Relaxed structures from a DFT study of Cl at the Σ19 (116)[1-10] symmetric tilt grain boundary in bcc Mo

They can include metastable forms and reference structures, such as a clean host or a free molecule. Learned potentials proposed many of the starting structures, and made any amorphous part.

A periodic cell (ClMo108), relaxed in r2SCAN with the first 14 atoms held:
109
Lattice="4.4559 6.867 0 -4.4559 6.867 0 0 0 28.1963" pbc="T T T"
Mo 1.114 2.808 0.49
Mo -1.114 4.983 0.503
Mo 1.114 9.675 0.49
Mo -1.114 11.85 0.503
Mo -3.342 7.111 1.03
Mo 1.114 7.111 1.03
Mo -1.114 2.448 1.872
Mo -1.114 9.315 1.872
Mo -1.114 6.894 26.593
Mo 3.342 6.894 26.593
Mo 1.114 4.845 27.133
Mo 1.114 11.712 27.133
Mo -1.114 2.544 27.307
Mo -1.114 9.411 27.307
Mo 1.117 4.705 2.192
Mo 1.117 11.572 2.191
Mo -1.111 6.812 2.623
Mo 3.345 6.81 2.626
Mo 1.118 2.091 3.307
Mo 1.118 8.956 3.308
Mo -1.11 4.308 3.72
Mo -1.109 11.175 3.722
Mo -3.336 6.461 4.21
Mo 1.12 6.46 4.209
Mo -1.107 1.753 4.79
Mo -1.107 8.62 4.787
Mo 1.124 3.939 5.259
Mo 1.121 10.806 5.259
Mo -1.106 6.112 5.738
Mo 3.351 6.112 5.741
Mo -3.332 8.27 6.286
Mo 1.125 8.269 6.289
Mo -1.103 3.578 6.781
Mo -1.104 10.446 6.786
Mo -3.331 5.75 7.283
Mo 1.125 5.751 7.283
Mo -1.102 7.908 7.819
Mo 3.357 7.907 7.822
Mo 1.129 3.218 8.316
Mo 1.126 10.087 8.316
Mo -1.099 5.391 8.806
Mo 3.354 5.396 8.811
Mo -3.327 7.56 9.325
Mo 1.129 7.562 9.327
Mo -1.1 2.86 9.841
Mo -1.092 9.73 9.86
Mo 1.132 5.045 10.301
Mo 1.136 11.921 10.309
Mo -1.083 7.207 10.879
Mo 3.361 7.208 10.894
Mo 1.139 2.483 11.38
Mo 1.13 9.35 11.385
Mo -1.109 4.699 11.801
Mo -1.085 11.57 11.814
Mo 1.091 6.887 12.35
Mo -3.256 6.876 12.412
Mo -1.081 2.086 12.916
Mo -1.098 8.948 12.982
Mo 1.081 4.317 13.191
Mo 1.146 11.219 13.235
Mo 1.115 1.931 14.604
Mo -1.134 3.986 14.619
Cl 1.893 6.36 14.625
Mo 1.032 8.79 14.629
Mo -1.132 10.898 14.621
Mo -0.169 13.417 14.635
Mo -1.399 6.559 15.035
Mo 1.047 4.367 16.029
Mo 1.111 11.194 16.036
Mo -1.094 2.102 16.346
Mo -1.136 8.998 16.314
Mo -3.305 6.888 16.848
Mo 1.051 6.915 16.89
Mo -1.127 11.61 17.443
Mo -1.14 4.724 17.454
Mo 1.1 2.538 17.878
Mo 1.104 9.389 17.884
Mo -1.121 7.247 18.363
Mo 3.333 7.248 18.373
Mo 1.1 5.089 18.949
Mo 1.107 11.951 18.96
Mo -1.126 2.905 19.42
Mo -1.122 9.777 19.404
Mo -3.354 7.613 19.932
Mo 1.101 7.606 19.921
Mo -1.123 5.447 20.439
Mo 3.331 5.451 20.441
Mo 1.105 3.285 20.949
Mo 1.104 10.148 20.952
Mo -1.126 7.971 21.429
Mo 3.338 7.974 21.433
Mo -3.351 5.823 21.99
Mo 1.109 5.826 21.985
Mo -1.119 3.65 22.473
Mo -1.123 10.516 22.468
Mo -3.346 8.348 22.971
Mo 1.109 8.348 22.965
Mo -1.119 6.183 23.493
Mo 3.338 6.183 23.494
Mo 1.11 4.024 24.015
Mo 1.11 10.892 24.015
Mo -1.118 1.82 24.442
Mo -1.116 8.688 24.442
Mo 1.111 6.55 25.062
Mo -3.345 6.552 25.064
Mo -1.116 4.418 25.532
Mo -1.116 11.284 25.53
Mo 1.113 2.178 25.942
Mo 1.111 9.041 25.942

A periodic cell (ClMo108), relaxed in r2SCAN with the first 14 atoms held:
109
Lattice="4.4559 6.867 0 -4.4559 6.867 0 0 0 28.1963" pbc="T T T"
Mo 1.114 2.808 0.49
Mo -1.114 4.983 0.503
Mo 1.114 9.675 0.49
Mo -1.114 11.85 0.503
Mo -3.342 7.111 1.03
Mo 1.114 7.111 1.03
Mo -1.114 2.448 1.872
Mo -1.114 9.315 1.872
Mo -1.114 6.894 26.593
Mo 3.342 6.894 26.593
Mo 1.114 4.845 27.133
Mo 1.114 11.712 27.133
Mo -1.114 2.544 27.307
Mo -1.114 9.411 27.307
Mo 1.115 4.704 2.192
Mo 1.115 11.571 2.192
Mo -1.113 6.81 2.625
Mo 3.344 6.81 2.624
Mo 1.115 2.089 3.308
Mo 1.116 8.954 3.309
Mo -1.114 4.307 3.721
Mo -1.113 11.173 3.72
Mo -3.341 6.459 4.21
Mo 1.114 6.458 4.211
Mo -1.114 1.75 4.787
Mo -1.112 8.618 4.788
Mo 1.115 3.935 5.26
Mo 1.116 10.804 5.26
Mo -1.113 6.11 5.739
Mo 3.344 6.109 5.739
Mo -3.341 8.265 6.288
Mo 1.116 8.265 6.291
Mo -1.111 3.576 6.783
Mo -1.114 10.442 6.78
Mo -3.34 5.744 7.285
Mo 1.114 5.747 7.287
Mo -1.118 7.904 7.818
Mo 3.346 7.904 7.82
Mo 1.115 3.213 8.32
Mo 1.116 10.08 8.316
Mo -1.111 5.39 8.81
Mo 3.344 5.387 8.809
Mo -3.338 7.555 9.328
Mo 1.117 7.553 9.329
Mo -1.11 9.719 9.838
Mo -1.117 2.858 9.852
Mo 1.116 5.038 10.308
Mo 1.112 11.908 10.306
Mo -1.114 7.203 10.888
Mo 3.335 7.203 10.89
Mo 1.115 2.486 11.387
Mo 1.116 9.344 11.383
Mo -1.117 4.699 11.813
Mo -1.098 11.557 11.801
Mo 1.163 6.881 12.35
Mo -3.39 6.86 12.427
Mo -1.137 8.94 12.913
Mo -1.106 2.097 12.953
Mo 1.165 4.326 13.21
Mo 1.095 11.192 13.23
Mo 1.106 1.927 14.648
Mo -1.098 4.02 14.625
Cl 0.383 6.364 14.627
Mo 3.798 6.542 14.586
Mo -2.016 6.556 14.625
Mo 1.219 8.784 14.64
Mo -1.1 10.841 14.624
Mo 1.165 4.363 16.046
Mo 1.088 11.232 16.026
Mo -1.111 2.127 16.307
Mo -1.138 8.975 16.348
Mo -3.395 6.903 16.843
Mo 1.155 6.923 16.912
Mo -1.124 4.746 17.433
Mo -1.103 11.606 17.445
Mo 1.109 2.537 17.881
Mo 1.11 9.398 17.884
Mo -1.12 7.254 18.366
Mo 3.33 7.255 18.367
Mo 1.112 5.094 18.954
Mo 1.107 11.966 18.952
Mo -1.122 2.919 19.401
Mo -1.114 9.779 19.415
Mo -3.343 7.618 19.933
Mo 1.112 7.616 19.929
Mo 3.34 5.45 20.437
Mo -1.114 5.455 20.435
Mo 1.111 3.29 20.948
Mo 1.112 10.157 20.951
Mo -1.12 7.975 21.427
Mo 3.341 7.975 21.425
Mo -3.343 5.828 21.99
Mo 1.112 5.83 21.988
Mo -1.114 3.653 22.466
Mo -1.117 10.518 22.469
Mo -3.344 8.352 22.972
Mo 1.112 8.353 22.967
Mo -1.115 6.186 23.493
Mo 3.341 6.186 23.493
Mo 1.112 4.027 24.015
Mo 1.113 10.894 24.015
Mo -1.116 1.823 24.44
Mo -1.114 8.691 24.439
Mo -3.343 6.554 25.064
Mo 1.113 6.551 25.064
Mo -1.115 4.418 25.529
Mo -1.114 11.284 25.529
Mo 1.113 2.179 25.943
Mo 1.114 9.043 25.942

A periodic cell (ClMo108), relaxed in r2SCAN with the first 14 atoms held:
109
Lattice="4.4559 6.867 0 -4.4559 6.867 0 0 0 28.1963" pbc="T T T"
Mo 1.114 2.808 0.49
Mo -1.114 4.983 0.503
Mo 1.114 9.675 0.49
Mo -1.114 11.85 0.503
Mo -3.342 7.111 1.03
Mo 1.114 7.111 1.03
Mo -1.114 2.448 1.872
Mo -1.114 9.315 1.872
Mo -1.114 6.894 26.593
Mo 3.342 6.894 26.593
Mo 1.114 4.845 27.133
Mo 1.114 11.712 27.133
Mo -1.114 2.544 27.307
Mo -1.114 9.411 27.307
Mo 1.115 4.689 2.189
Mo 1.114 11.555 2.19
Mo -1.114 6.788 2.617
Mo 3.342 6.788 2.619
Mo 1.115 2.049 3.299
Mo 1.115 8.916 3.298
Mo -1.113 4.267 3.717
Mo -1.113 11.134 3.717
Mo -3.341 6.411 4.204
Mo 1.115 6.411 4.204
Mo -1.112 8.558 4.777
Mo 3.343 8.556 4.778
Mo 1.116 3.872 5.25
Mo 1.116 10.739 5.25
Mo -1.113 6.038 5.729
Mo 3.344 6.037 5.734
Mo -3.338 8.182 6.279
Mo 1.114 8.183 6.279
Mo -1.112 3.488 6.769
Mo -1.112 10.349 6.774
Mo -3.341 5.652 7.269
Mo 1.118 5.651 7.269
Mo -1.11 7.798 7.8
Mo 3.345 7.799 7.801
Mo 1.114 3.098 8.299
Mo 1.119 9.965 8.3
Mo -1.111 5.274 8.775
Mo 3.345 5.269 8.787
Mo -3.332 7.429 9.322
Mo 1.112 7.428 9.323
Mo -1.11 2.724 9.829
Mo -1.11 9.564 9.841
Mo 1.112 4.914 10.274
Mo 1.123 11.782 10.272
Mo 3.346 7.092 10.783
Mo -1.105 7.044 10.905
Mo 1.119 2.3 11.365
Mo 1.117 9.167 11.367
Mo -1.11 4.528 11.739
Mo -1.113 11.319 11.738
Mo -3.212 6.719 12.451
Mo 1.004 6.716 12.458
Mo -1.112 2.024 13.023
Mo -1.112 8.786 13.085
Mo 1.091 4.112 13.159
Cl 3.368 6.414 13.19
Mo 1.138 10.979 13.157
Mo -1.117 4.23 14.555
Mo -1.116 10.98 14.604
Mo 1.112 1.977 14.699
Mo 1.112 8.845 14.698
Mo -1.119 6.735 15.239
Mo 3.325 6.746 15.477
Mo 1.1 4.533 15.959
Mo 1.118 11.402 15.959
Mo -1.119 2.322 16.34
Mo -1.119 9.148 16.32
Mo -3.343 7.042 16.831
Mo 1.101 7.042 16.834
Mo -1.12 4.894 17.438
Mo -1.12 11.738 17.46
Mo 1.105 2.678 17.879
Mo 1.111 9.546 17.878
Mo -1.121 7.372 18.392
Mo 3.336 7.389 18.434
Mo -3.35 5.207 18.936
Mo 1.111 5.206 18.936
Mo -1.118 3.031 19.418
Mo -1.119 9.886 19.411
Mo -3.345 7.715 19.911
Mo 1.109 7.715 19.911
Mo 3.338 5.55 20.45
Mo -1.118 5.556 20.445
Mo 1.112 10.245 20.95
Mo 1.107 3.378 20.95
Mo -1.118 8.067 21.443
Mo 3.338 8.068 21.452
Mo -3.345 5.906 21.987
Mo 1.11 5.906 21.987
Mo -1.117 3.726 22.474
Mo -1.117 10.593 22.473
Mo -3.343 8.415 22.964
Mo 1.11 8.415 22.964
Mo -1.116 6.242 23.499
Mo 3.34 6.241 23.499
Mo 1.112 4.077 24.014
Mo 1.113 10.943 24.014
Mo -1.116 1.868 24.447
Mo -1.116 8.734 24.445
Mo -3.343 6.584 25.065
Mo 1.112 6.585 25.065
Mo -1.114 4.446 25.536
Mo -1.115 11.312 25.537
Mo 1.113 2.202 25.938
Mo 1.113 9.069 25.938

A periodic cell (ClMo108), relaxed in r2SCAN with the first 14 atoms held:
109
Lattice="4.4559 6.867 0 -4.4559 6.867 0 0 0 28.1963" pbc="T T T"
Mo 1.114 2.808 0.49
Mo -1.114 4.983 0.503
Mo 1.114 9.675 0.49
Mo -1.114 11.85 0.503
Mo -3.342 7.111 1.03
Mo 1.114 7.111 1.03
Mo -1.114 2.448 1.872
Mo -1.114 9.315 1.872
Mo -1.114 6.894 26.593
Mo 3.342 6.894 26.593
Mo 1.114 4.845 27.133
Mo 1.114 11.712 27.133
Mo -1.114 2.544 27.307
Mo -1.114 9.411 27.307
Mo 1.116 4.708 2.186
Mo 1.115 11.575 2.186
Mo -1.113 6.815 2.617
Mo 3.343 6.813 2.619
Mo 1.115 2.094 3.307
Mo 1.115 8.961 3.306
Mo -1.112 4.315 3.715
Mo -1.112 11.18 3.715
Mo -3.341 6.468 4.205
Mo 1.116 6.468 4.205
Mo -1.112 1.764 4.778
Mo -1.111 8.628 4.78
Mo 1.117 3.95 5.253
Mo 1.116 10.817 5.253
Mo -1.111 6.122 5.729
Mo 3.344 6.122 5.729
Mo -3.337 8.278 6.287
Mo 1.116 8.278 6.287
Mo -1.11 3.593 6.773
Mo -1.111 10.459 6.775
Mo -3.337 5.765 7.276
Mo 1.115 5.766 7.276
Mo -1.109 7.927 7.805
Mo 3.346 7.93 7.793
Mo 1.119 3.236 8.304
Mo 1.118 10.104 8.304
Mo -1.109 5.41 8.793
Mo 3.346 5.411 8.794
Mo -3.334 7.577 9.334
Mo 1.116 7.576 9.335
Mo -1.109 2.887 9.825
Mo -1.108 9.74 9.846
Mo 1.123 5.068 10.297
Mo 1.116 11.935 10.297
Mo 3.348 7.242 10.812
Mo -1.107 7.223 10.861
Mo 1.132 2.513 11.367
Mo 1.109 9.379 11.367
Mo -1.107 4.75 11.8
Mo -1.108 11.586 11.778
Mo -3.308 6.896 12.429
Mo 1.096 6.897 12.434
Mo -1.108 2.155 12.878
Mo -1.109 8.948 13.008
Mo 1.126 4.384 13.226
Mo 1.113 11.247 13.223
Mo 3.363 6.593 13.746
Mo 1.087 8.751 14.549
Mo 1.145 1.884 14.552
Mo -1.112 4.032 14.584
Mo -1.113 10.887 14.632
Mo -1.114 6.6 15.125
Mo 1.066 4.278 16.017
Cl 3.322 6.565 16.043
Mo 1.157 11.146 16.015
Mo -1.118 2.118 16.313
Mo -1.117 8.972 16.313
Mo -3.282 6.857 16.798
Mo 1.037 6.859 16.806
Mo -1.119 4.701 17.44
Mo -1.118 11.51 17.484
Mo 1.102 2.499 17.886
Mo 1.117 9.368 17.887
Mo -1.121 7.221 18.343
Mo 3.338 7.259 18.522
Mo 1.098 5.069 18.963
Mo 1.123 11.936 18.961
Mo -1.118 2.895 19.429
Mo -1.118 9.73 19.427
Mo -3.341 7.583 19.93
Mo 1.106 7.584 19.931
Mo -1.118 5.43 20.442
Mo 3.339 5.417 20.459
Mo 1.108 3.262 20.957
Mo 1.113 10.129 20.957
Mo -1.117 7.951 21.44
Mo 3.338 7.957 21.458
Mo -3.345 5.807 21.996
Mo 1.112 5.808 21.997
Mo -1.116 3.636 22.48
Mo -1.117 10.5 22.481
Mo -3.341 8.331 22.973
Mo 1.11 8.332 22.974
Mo -1.115 6.17 23.498
Mo 3.341 6.168 23.499
Mo 1.112 4.012 24.019
Mo 1.113 10.879 24.019
Mo -1.116 8.677 24.449
Mo -1.115 1.81 24.451
Mo -3.343 6.544 25.067
Mo 1.113 6.544 25.067
Mo -1.114 4.413 25.535
Mo -1.115 11.278 25.536
Mo 1.113 2.171 25.944
Mo 1.113 9.037 25.945

A periodic cell (ClMo108), relaxed in r2SCAN with the first 14 atoms held:
109
Lattice="4.4559 6.867 0 -4.4559 6.867 0 0 0 28.1963" pbc="T T T"
Mo 1.114 2.808 0.49
Mo -1.114 4.983 0.503
Mo 1.114 9.675 0.49
Mo -1.114 11.85 0.503
Mo -3.342 7.111 1.03
Mo 1.114 7.111 1.03
Mo -1.114 2.448 1.872
Mo -1.114 9.315 1.872
Mo -1.114 6.894 26.593
Mo 3.342 6.894 26.593
Mo 1.114 4.845 27.133
Mo 1.114 11.712 27.133
Mo -1.114 2.544 27.307
Mo -1.114 9.411 27.307
Mo 1.124 4.708 2.186
Mo 1.124 11.574 2.186
Mo -1.103 6.815 2.616
Mo 3.353 6.813 2.619
Mo 1.127 2.093 3.306
Mo 1.127 8.96 3.305
Mo -1.097 4.314 3.713
Mo -1.097 11.18 3.714
Mo -3.322 6.466 4.205
Mo 1.135 6.467 4.204
Mo -1.091 1.762 4.779
Mo -1.091 8.626 4.779
Mo 1.141 3.948 5.252
Mo 1.139 10.815 5.251
Mo -1.086 6.121 5.727
Mo 3.371 6.121 5.729
Mo -3.309 8.277 6.283
Mo 1.145 8.277 6.283
Mo -1.078 3.59 6.769
Mo -1.081 10.457 6.773
Mo -3.301 5.761 7.274
Mo 1.151 5.764 7.272
Mo -1.072 7.924 7.802
Mo 3.385 7.924 7.796
Mo 1.16 3.232 8.307
Mo 1.157 10.098 8.302
Mo -1.067 5.406 8.785
Mo 3.387 5.408 8.792
Mo -3.289 7.571 9.33
Mo 1.161 7.571 9.327
Mo -1.064 2.883 9.819
Mo -1.063 9.737 9.84
Mo 1.177 5.069 10.289
Mo 1.167 11.93 10.293
Mo 3.401 7.234 10.832
Mo -1.045 7.215 10.854
Mo 1.184 2.508 11.376
Mo 1.155 9.368 11.363
Mo -1.05 4.735 11.787
Mo -1.051 11.573 11.781
Mo -3.211 6.895 12.41
Mo 1.155 6.889 12.415
Mo -1.063 2.159 12.87
Mo -1.063 8.923 13.007
Mo 1.158 4.368 13.201
Mo 1.165 11.218 13.21
Mo 3.57 6.625 13.752
Mo 1.118 1.876 14.632
Mo -1.102 4.043 14.589
Mo 1.109 8.746 14.566
Mo -1.086 10.863 14.618
Mo -1.156 6.598 15.123
Cl 2.64 6.045 15.737
Mo 1.008 4.236 16.036
Mo 1.141 11.206 16.008
Mo -1.161 2.06 16.283
Mo -1.153 8.97 16.316
Mo -3.361 6.864 16.803
Mo 0.91 6.928 16.935
Mo -1.165 4.692 17.452
Mo -1.106 11.538 17.513
Mo 1.058 2.499 17.886
Mo 1.081 9.385 17.889
Mo -1.213 7.234 18.383
Mo 3.318 7.259 18.438
Mo 1.06 5.059 18.98
Mo 1.078 11.932 18.963
Mo -1.157 2.881 19.418
Mo -1.157 9.739 19.436
Mo -3.386 7.578 19.931
Mo 1.068 7.59 19.942
Mo -1.152 5.427 20.449
Mo 3.303 5.423 20.457
Mo 1.075 3.26 20.962
Mo 1.081 10.131 20.959
Mo -1.149 7.951 21.443
Mo 3.305 7.951 21.446
Mo -3.374 5.809 21.997
Mo 1.082 5.806 22.001
Mo -1.144 3.631 22.477
Mo -1.142 10.5 22.482
Mo -3.366 8.333 22.975
Mo 1.087 8.331 22.979
Mo -1.136 6.168 23.5
Mo 3.32 6.17 23.5
Mo 1.095 4.013 24.022
Mo 1.095 10.878 24.022
Mo -1.131 1.809 24.449
Mo -1.132 8.677 24.449
Mo -3.355 6.543 25.067
Mo 1.102 6.543 25.066
Mo -1.124 4.411 25.535
Mo -1.124 11.278 25.537
Mo 1.106 2.17 25.946
Mo 1.107 9.036 25.946

A periodic cell (ClMo108), relaxed in r2SCAN with the first 14 atoms held:
109
Lattice="4.4559 6.867 0 -4.4559 6.867 0 0 0 28.1963" pbc="T T T"
Mo 1.114 2.808 0.49
Mo -1.114 4.983 0.503
Mo 1.114 9.675 0.49
Mo -1.114 11.85 0.503
Mo -3.342 7.111 1.03
Mo 1.114 7.111 1.03
Mo -1.114 2.448 1.872
Mo -1.114 9.315 1.872
Mo -1.114 6.894 26.593
Mo 3.342 6.894 26.593
Mo 1.114 4.845 27.133
Mo 1.114 11.712 27.133
Mo -1.114 2.544 27.307
Mo -1.114 9.411 27.307
Mo 1.116 4.705 2.191
Mo 1.117 11.572 2.192
Mo -1.111 6.81 2.626
Mo 3.344 6.811 2.624
Mo 1.117 2.089 3.308
Mo 1.117 8.957 3.307
Mo -1.109 4.307 3.722
Mo -1.11 11.174 3.72
Mo -3.337 6.459 4.209
Mo 1.119 6.46 4.21
Mo -1.107 1.752 4.787
Mo -1.108 8.619 4.79
Mo 1.12 3.938 5.259
Mo 1.123 10.805 5.259
Mo -1.106 6.111 5.741
Mo 3.349 6.111 5.738
Mo -3.332 8.268 6.289
Mo 1.123 8.268 6.286
Mo -1.105 3.578 6.786
Mo -1.104 10.443 6.781
Mo -3.332 5.749 7.283
Mo 1.124 5.749 7.283
Mo -1.1 7.906 7.822
Mo 3.353 7.907 7.819
Mo 1.125 3.219 8.316
Mo 1.128 10.084 8.316
Mo -1.103 5.395 8.811
Mo 3.355 5.389 8.806
Mo -3.328 7.561 9.327
Mo 1.127 7.559 9.326
Mo -1.101 9.725 9.841
Mo -1.093 2.862 9.86
Mo 1.135 5.051 10.308
Mo 1.131 11.91 10.301
Mo -1.096 7.206 10.894
Mo 3.371 7.206 10.879
Mo 1.129 2.482 11.385
Mo 1.137 9.349 11.38
Mo -1.086 4.702 11.814
Mo -1.11 11.565 11.8
Mo -3.367 6.885 12.349
Mo 1.198 6.874 12.413
Mo -1.083 8.951 12.916
Mo -1.099 2.08 12.982
Mo 1.145 4.351 13.234
Mo 1.079 11.183 13.191
Mo 1.028 1.923 14.63
Mo -1.134 4.03 14.62
Cl -2.566 6.362 14.624
Mo -0.171 6.548 14.636
Mo 1.113 8.797 14.605
Mo -1.136 10.852 14.62
Mo 3.058 6.559 15.034
Mo 1.11 4.327 16.036
Mo 1.046 11.234 16.028
Mo -1.137 2.132 16.314
Mo -1.095 8.969 16.346
Mo 1.15 6.888 16.848
Mo -3.406 6.915 16.89
Mo -1.128 4.744 17.442
Mo -1.141 11.591 17.454
Mo 1.103 2.522 17.884
Mo 1.099 9.406 17.878
Mo -1.123 7.248 18.373
Mo 3.334 7.247 18.363
Mo 1.099 11.957 18.949
Mo 1.106 5.084 18.96
Mo -1.123 2.911 19.403
Mo -1.127 9.772 19.419
Mo -3.356 7.607 19.921
Mo 1.101 7.613 19.932
Mo 3.331 5.447 20.439
Mo -1.126 5.451 20.441
Mo 1.105 10.153 20.949
Mo 1.103 3.282 20.952
Mo -1.119 7.974 21.433
Mo 3.33 7.971 21.429
Mo -3.348 5.827 21.986
Mo 1.104 5.823 21.99
Mo -1.123 3.65 22.468
Mo -1.119 10.517 22.473
Mo -3.347 8.348 22.965
Mo 1.109 8.349 22.971
Mo -1.118 6.184 23.494
Mo 3.336 6.183 23.493
Mo 1.109 4.025 24.015
Mo 1.11 10.891 24.015
Mo -1.117 1.821 24.442
Mo -1.119 8.688 24.442
Mo -3.345 6.55 25.062
Mo 1.111 6.552 25.064
Mo -1.116 4.418 25.53
Mo -1.116 11.285 25.532
Mo 1.111 2.175 25.942
Mo 1.113 9.045 25.943

A periodic cell (ClMo107), relaxed in r2SCAN with the first 14 atoms held:
108
Lattice="4.4559 6.867 0 -4.4559 6.867 0 0 0 28.1963" pbc="T T T"
Mo 1.114 2.808 0.49
Mo -1.114 4.983 0.503
Mo 1.114 9.675 0.49
Mo -1.114 11.85 0.503
Mo -3.342 7.111 1.03
Mo 1.114 7.111 1.03
Mo -1.114 2.448 1.872
Mo -1.114 9.315 1.872
Mo -1.114 6.894 26.593
Mo 3.342 6.894 26.593
Mo 1.114 4.845 27.133
Mo 1.114 11.712 27.133
Mo -1.114 2.544 27.307
Mo -1.114 9.411 27.307
Mo 1.115 4.704 2.205
Mo 1.114 11.569 2.205
Mo -1.115 6.81 2.64
Mo 3.344 6.81 2.64
Mo 1.115 2.089 3.327
Mo 1.115 8.952 3.323
Mo -1.114 4.302 3.742
Mo -1.112 11.169 3.742
Mo -3.341 6.457 4.234
Mo 1.114 6.454 4.238
Mo -1.113 1.747 4.812
Mo -1.112 8.614 4.813
Mo 1.116 3.931 5.29
Mo 1.115 10.802 5.29
Mo -1.11 6.105 5.77
Mo 3.342 6.104 5.77
Mo -3.34 8.257 6.333
Mo 1.116 8.261 6.322
Mo -1.109 3.569 6.826
Mo -1.115 10.436 6.826
Mo -3.339 5.738 7.326
Mo 1.116 5.743 7.338
Mo -1.116 7.901 7.869
Mo 3.348 7.901 7.868
Mo 1.116 3.207 8.357
Mo 1.116 10.074 8.358
Mo -1.115 5.386 8.845
Mo 3.348 5.387 8.844
Mo -3.339 7.557 9.423
Mo 1.117 7.554 9.371
Mo -1.105 2.844 9.918
Mo -1.117 9.71 9.917
Mo 1.119 5.013 10.34
Mo 1.116 11.906 10.362
Mo -1.113 7.179 10.931
Mo 3.348 7.181 10.93
Mo 1.117 9.348 11.404
Mo 1.117 2.467 11.504
Mo -1.084 4.679 11.839
Mo -1.135 11.55 11.836
Mo 1.12 6.93 12.435
Mo -3.34 6.842 12.525
Mo -1.117 1.947 13.045
Mo -1.109 8.814 13.045
Mo 1.114 11.162 13.208
Cl 1.104 4.767 13.422
Mo -1.06 4.015 14.509
Mo -1.176 10.883 14.503
Mo 1.112 1.817 14.627
Mo 1.113 8.762 14.62
Mo -1.156 6.604 15.198
Mo 3.38 6.603 15.196
Mo 1.111 4.399 15.916
Mo 1.11 11.243 15.928
Mo -1.123 2.172 16.279
Mo -1.11 9.04 16.277
Mo -3.344 6.91 16.717
Mo 1.111 6.931 16.731
Mo -1.117 4.784 17.379
Mo -1.117 11.652 17.378
Mo 1.112 2.571 17.818
Mo 1.111 9.442 17.826
Mo -1.111 7.28 18.331
Mo 3.335 7.28 18.331
Mo 1.112 5.112 18.866
Mo 1.112 11.988 18.88
Mo -1.116 2.941 19.363
Mo -1.115 9.808 19.363
Mo -3.344 7.627 19.849
Mo 1.112 7.634 19.851
Mo -1.113 5.478 20.396
Mo 3.338 5.477 20.396
Mo 1.113 3.308 20.899
Mo 1.113 10.176 20.903
Mo -1.116 8.002 21.401
Mo 3.342 8.002 21.401
Mo -3.343 5.848 21.945
Mo 1.113 5.847 21.94
Mo -1.114 3.674 22.436
Mo -1.115 10.541 22.436
Mo -3.342 8.366 22.93
Mo 1.114 8.367 22.93
Mo -1.114 6.199 23.467
Mo 3.342 6.199 23.467
Mo 1.114 4.038 23.987
Mo 1.114 10.905 23.989
Mo -1.113 1.835 24.423
Mo -1.114 8.702 24.424
Mo -3.342 6.56 25.04
Mo 1.115 6.56 25.038
Mo -1.113 4.426 25.518
Mo -1.114 11.292 25.518
Mo 1.114 2.182 25.924
Mo 1.115 9.049 25.923

A slab (ClMo107), relaxed in r2SCAN with the first 14 atoms held:
108
Lattice="4.4559 6.867 0 -4.4559 6.867 0 0 0 39.98" pbc="T T F"
Mo -1.113 6.954 18.646
Mo 3.343 6.954 18.646
Mo 1.115 4.88 19.193
Mo 1.115 11.747 19.193
Mo -1.113 2.616 19.312
Mo -1.113 9.483 19.312
Mo 1.115 2.745 20.704
Mo -1.113 4.949 20.741
Mo 1.115 9.612 20.704
Mo -1.113 11.816 20.741
Mo -3.341 7.062 21.288
Mo 1.115 7.062 21.288
Mo -1.113 2.389 22.086
Mo -1.113 9.256 22.086
Mo -1.116 4.169 6.5
Mo -1.116 11.036 6.5
Mo 1.112 1.925 6.999
Mo 1.112 8.792 6.999
Mo -1.116 6.515 7.423
Mo 3.34 6.515 7.423
Mo 1.112 4.425 7.795
Mo 1.112 11.292 7.795
Mo -1.116 2.307 8.275
Mo -1.116 9.174 8.275
Mo -3.344 6.995 8.815
Mo 1.112 6.995 8.815
Mo -1.116 4.835 9.396
Mo -1.116 11.702 9.396
Mo 1.112 2.668 9.897
Mo 1.112 9.534 9.896
Mo -1.116 7.355 10.406
Mo 3.34 7.355 10.406
Mo -3.344 5.183 10.884
Mo 1.112 5.183 10.884
Mo -1.116 3.005 11.395
Mo -1.115 9.872 11.395
Mo -3.343 7.704 11.907
Mo 1.113 7.704 11.907
Mo -1.115 5.543 12.44
Mo 3.341 5.543 12.44
Mo 1.113 3.382 12.953
Mo 1.113 10.249 12.953
Mo -1.115 8.071 13.436
Mo 3.341 8.071 13.436
Mo -3.343 5.913 13.974
Mo 1.113 5.913 13.974
Mo -1.115 3.74 14.469
Mo -1.115 10.607 14.469
Mo -3.342 8.428 14.959
Mo 1.113 8.428 14.959
Mo -1.114 6.262 15.51
Mo 3.341 6.262 15.51
Mo 1.114 4.109 16.023
Mo 1.114 10.976 16.023
Mo -1.114 1.898 16.448
Mo -1.114 8.765 16.448
Mo -3.342 6.626 17.087
Mo 1.114 6.625 17.088
Mo -1.114 4.499 17.547
Mo -1.114 11.366 17.547
Mo 1.115 2.257 17.933
Mo 1.115 9.124 17.934
Mo 1.117 4.633 22.436
Mo 1.117 11.501 22.435
Mo -1.11 6.745 22.871
Mo 3.345 6.745 22.87
Mo 1.118 2.018 23.546
Mo 1.117 8.884 23.539
Mo -1.11 4.232 23.959
Mo -1.109 11.099 23.96
Mo -3.337 6.382 24.464
Mo 1.119 6.379 24.465
Mo -1.109 8.539 25.032
Mo 3.348 8.54 25.031
Mo 1.119 3.856 25.516
Mo 1.12 10.724 25.514
Mo -1.109 6.029 25.999
Mo 3.348 6.03 25.997
Mo 1.12 8.185 26.53
Mo -3.336 8.184 26.55
Mo -1.106 3.495 27.026
Mo -1.109 10.36 27.027
Mo -3.334 5.651 27.546
Mo 1.12 5.655 27.559
Mo -1.111 7.811 28.076
Mo 3.353 7.814 28.073
Mo 1.121 3.122 28.595
Mo 1.123 9.98 28.579
Mo -1.093 5.299 29.08
Mo 3.337 5.295 29.069
Mo 1.115 7.464 29.547
Mo -3.329 7.468 29.591
Mo -1.097 2.779 30.079
Mo -1.111 9.644 30.076
Mo 1.127 11.823 30.588
Mo 1.118 4.94 30.669
Mo -1.083 7.109 31.193
Mo 3.337 7.105 31.157
Mo 1.113 9.257 31.648
Mo 1.129 2.4 31.705
Mo -1.146 4.48 32.127
Mo -1.07 11.35 32.112
Mo -3.321 6.609 32.547
Mo 1.183 6.76 32.538
Mo -1.149 2.034 33.006
Mo -1.183 8.985 32.99
Mo 1.137 11.122 33.457
Cl 2.144 7.514 34.771
